Relaxed surfaces of GdSH (P-6m2)

Miller indices refer to the conventional cell with roughly a = 3.8 Å, c = 3.7 Å. A slab's termination, or an adsorbate's site, needn't be the most stable one. Unless it was free, the lattice is the bulk crystal's, which may come from another functional.

A (10-11) slab (10 Gd, 10 H and 10 S atoms), relaxed in r2SCAN with the first 12 atoms held:
30
Lattice="5.3567 0 0 -2.6838 7.0924 0 0 0 27.7802" pbc="T T F"
H 2.695 1.02 12.65
H 1.353 4.566 12.65
S 0.016 2.033 13.063
S -1.326 5.579 13.063
Gd 2.695 3.047 13.477
Gd 1.353 6.593 13.477
H 0.022 0.008 15.13
H -1.32 3.554 15.13
S 2.7 1.022 15.543
S 1.358 4.568 15.543
Gd 0.022 2.035 15.957
Gd -1.32 5.581 15.957
H 2.876 3.099 7.536
S 1.165 0.421 8.102
S 0.042 4.075 8.24
Gd 4.099 1.666 8.518
Gd 2.805 4.985 8.546
H -0.025 2.034 10.226
H -1.383 5.54 10.252
S 2.708 3.029 10.615
S 1.33 6.601 10.573
Gd 1.335 0.498 10.923
Gd 0.027 4.067 10.971
H 1.418 2.568 17.478
H 0.004 6.09 17.844
S -1.24 3.572 18.024
S 0.021 0.026 18.143
Gd 2.696 1.15 18.32
Gd 1.453 4.487 18.305
H 1.771 2.716 19.639

A (11-22) slab (16 Gd, 16 H and 16 S atoms), relaxed in r2SCAN:
48
Lattice="5.3567 0 0 0 13.1346 0 0 0 26.0934" pbc="T T F"
H 0.831 2.115 7.257
S 2.414 12.209 7.688
Gd 5.277 0.236 7.863
H 1.601 7.726 8.828
S 3.887 2.275 9.072
Gd 1.217 3.264 9.142
S 4.114 8.948 9.093
Gd 1.498 9.859 9.077
H 1.197 1.17 9.209
H 2.701 4.529 10.151
S 0.027 5.508 10.328
Gd 2.808 6.74 10.308
S 5.317 12.136 10.345
Gd 2.617 0.071 10.425
H 2.645 11.044 10.433
H 3.987 1.188 11.741
S 1.299 2.277 11.725
Gd 3.984 3.399 11.706
H 4.071 7.754 11.72
S 1.407 8.841 11.699
Gd 4.06 9.938 11.681
S 2.71 5.568 13.006
Gd 0.064 6.635 12.993
H 0.034 11.03 13.031
Gd 5.315 0.068 13.1
H 5.344 4.463 13.062
S 2.669 12.135 13.088
H 1.307 1.187 14.373
S 3.971 2.273 14.394
Gd 1.318 3.371 14.412
H 1.391 7.755 14.353
S 4.08 8.845 14.368
Gd 1.394 9.966 14.388
H 2.734 4.477 15.66
S 0.062 5.569 15.749
Gd 2.761 6.639 15.668
Gd 2.57 0.172 15.786
S 5.352 12.075 15.765
H 2.678 11.096 15.943
H 4.182 7.738 16.884
S 1.265 2.38 17
Gd 3.88 3.292 17.017
S 1.491 8.843 17.021
Gd 4.161 9.832 16.952
H 3.777 1.159 17.265
Gd 0.101 6.803 18.23
S 2.964 5.642 18.405
H 4.548 8.682 18.836

A (10-11) slab (10 Gd, 10 H and 10 S atoms, net moment 1.2 μB), relaxed in r2SCAN with the first 6 atoms held:
30
Lattice="5.3567 0 0 -2.6838 7.0924 0 0 0 26.1268" pbc="T T F"
H 0.011 2.031 12.65
H -1.331 5.577 12.65
S 2.689 3.045 13.063
S 1.347 6.591 13.063
Gd 1.353 0.512 13.477
Gd 0.011 4.058 13.477
H 1.445 0.468 7.629
H 0.253 4.096 7.554
S 3.981 1.511 8.181
S 2.764 5.144 8.207
Gd 1.416 2.522 8.452
Gd 0.116 6.04 8.482
H 2.644 3.047 10.202
H 1.302 6.562 10.243
S 0.033 4.05 10.645
S 1.357 0.514 10.658
Gd 4.029 1.522 10.892
Gd 2.708 5.08 10.918
H 2.674 1.019 15.201
H 1.322 4.551 15.211
S 0 2.026 15.605
S -1.354 5.573 15.605
Gd 2.68 3.044 15.915
Gd 1.336 6.585 15.898
H 2.646 7.082 17.678
H 3.992 3.542 17.776
S 2.71 1.026 18.116
S 1.341 4.559 18.191
Gd 0.065 2.018 18.258
Gd -1.293 5.632 18.271

A (10-11) slab (10 Gd, 10 H and 10 S atoms, net moment 1.1 μB), relaxed in r2SCAN with the first 6 atoms held:
30
Lattice="5.3567 0 0 -2.6838 7.0924 0 0 0 26.1268" pbc="T T F"
H 0.011 2.031 12.65
H -1.331 5.577 12.65
S 2.689 3.045 13.063
S 1.347 6.591 13.063
Gd 1.353 0.512 13.477
Gd 0.011 4.058 13.477
H 1.504 0.564 7.592
H 0.195 4.129 7.572
S 4.021 1.528 8.198
S 2.727 5.086 8.211
Gd 1.425 2.571 8.456
Gd 0.091 6.106 8.467
H 2.64 3.035 10.225
H 1.305 6.572 10.229
S 0.024 4.061 10.65
S 1.362 0.516 10.652
Gd 4.037 1.529 10.899
Gd 2.701 5.077 10.909
H 2.673 1.018 15.201
H 1.321 4.552 15.213
S -0.002 2.026 15.606
S -1.353 5.572 15.608
Gd 2.68 3.043 15.912
Gd 1.335 6.585 15.897
H 2.641 7.079 17.682
H 3.985 3.538 17.78
S 2.706 1.023 18.121
S 1.337 4.556 18.191
Gd 0.062 2.015 18.256
Gd -1.298 5.627 18.272

A (30-31) slab (20 Gd, 20 H and 20 S atoms), relaxed in r2SCAN with the first 24 atoms held:
60
Lattice="7.5833 0 0 1.8958 11.8171 0 0 0 26.4201" pbc="T T F"
S 3.792 4.236 11.37
S 7.583 4.236 11.37
H 1.896 2.114 11.896
H 5.687 2.114 11.896
Gd 1.896 9.992 11.896
Gd 5.687 9.992 11.896
S 3.792 7.871 12.421
S 7.583 7.871 12.421
Gd 3.792 1.81 12.947
Gd 7.583 1.81 12.947
H 1.896 5.749 12.947
H 5.687 5.749 12.947
S 3.792 11.506 13.473
S 7.583 11.506 13.473
Gd 3.792 5.445 13.999
Gd 7.583 5.445 13.999
H 1.896 9.384 13.999
H 5.687 9.384 13.999
S 1.896 3.323 14.524
S 5.687 3.323 14.524
H 3.792 1.202 15.05
H 7.583 1.202 15.05
Gd 3.792 9.08 15.05
Gd 7.583 9.08 15.05
H 1.894 11.074 7.591
H 5.686 11.074 7.591
H 3.79 3.065 8.71
H 7.582 3.065 8.71
Gd 3.79 10.655 8.777
Gd 7.581 10.655 8.777
S 1.894 8.809 9.378
S 5.686 8.809 9.378
H 3.792 6.474 9.756
H 7.583 6.474 9.756
Gd 1.894 2.692 9.861
Gd 5.686 2.692 9.861
S 3.79 0.616 10.249
S 7.582 0.616 10.249
Gd 1.896 6.445 10.821
Gd 5.688 6.445 10.821
H 3.793 10.368 10.886
H 7.584 10.368 10.886
S 1.895 6.937 15.55
S 5.687 6.937 15.55
Gd 1.896 0.902 16.149
Gd 5.687 0.902 16.149
H 3.794 4.842 16.102
H 7.585 4.842 16.102
S 1.896 10.523 16.711
S 5.687 10.523 16.711
Gd 1.897 4.45 17.191
Gd 5.688 4.45 17.191
H 3.794 8.496 17.157
H 7.585 8.496 17.157
S 3.792 2.405 17.63
S 7.583 2.405 17.63
Gd 1.897 7.998 18.002
Gd 5.689 7.998 18.002
S 3.793 6.143 18.702
S 7.584 6.143 18.702

A (20-21) slab (14 Gd, 14 H and 14 S atoms), relaxed in r2SCAN with the first 18 atoms held:
42
Lattice="7.5833 0 0 1.8958 8.2495 0 0 0 25.6721" pbc="T T F"
H 3.792 6.071 10.702
H 7.583 6.071 10.702
Gd 1.896 5.635 11.706
Gd 5.687 5.635 11.706
S 3.792 3.464 11.957
S 7.583 3.464 11.957
H 1.896 1.293 12.208
H 5.687 1.293 12.208
Gd 3.792 0.857 13.213
Gd 7.583 0.857 13.213
S 3.792 6.935 13.464
S 7.583 6.935 13.464
H 1.896 4.764 13.715
H 5.687 4.764 13.715
Gd 3.792 4.328 14.719
Gd 7.583 4.328 14.719
S 1.896 2.157 14.97
S 5.687 2.157 14.97
H 1.894 7.268 7.609
H 5.685 7.268 7.609
Gd 3.789 6.705 8.714
Gd 7.581 6.705 8.714
H 3.791 2.404 9.132
H 7.582 2.404 9.132
S 1.893 4.769 9.078
S 5.685 4.769 9.078
Gd 1.895 2.203 10.151
Gd 5.687 2.203 10.151
S 1.894 8.218 10.454
S 5.686 8.218 10.454
H 1.899 8.205 15.268
H 5.69 8.205 15.268
Gd 3.794 7.738 16.239
Gd 7.586 7.738 16.239
S 1.897 5.564 16.595
S 5.689 5.564 16.595
H 3.795 3.496 16.774
H 7.587 3.496 16.774
Gd 1.899 2.879 17.517
Gd 5.691 2.879 17.517
S 3.795 0.929 17.983
S 7.587 0.929 17.983
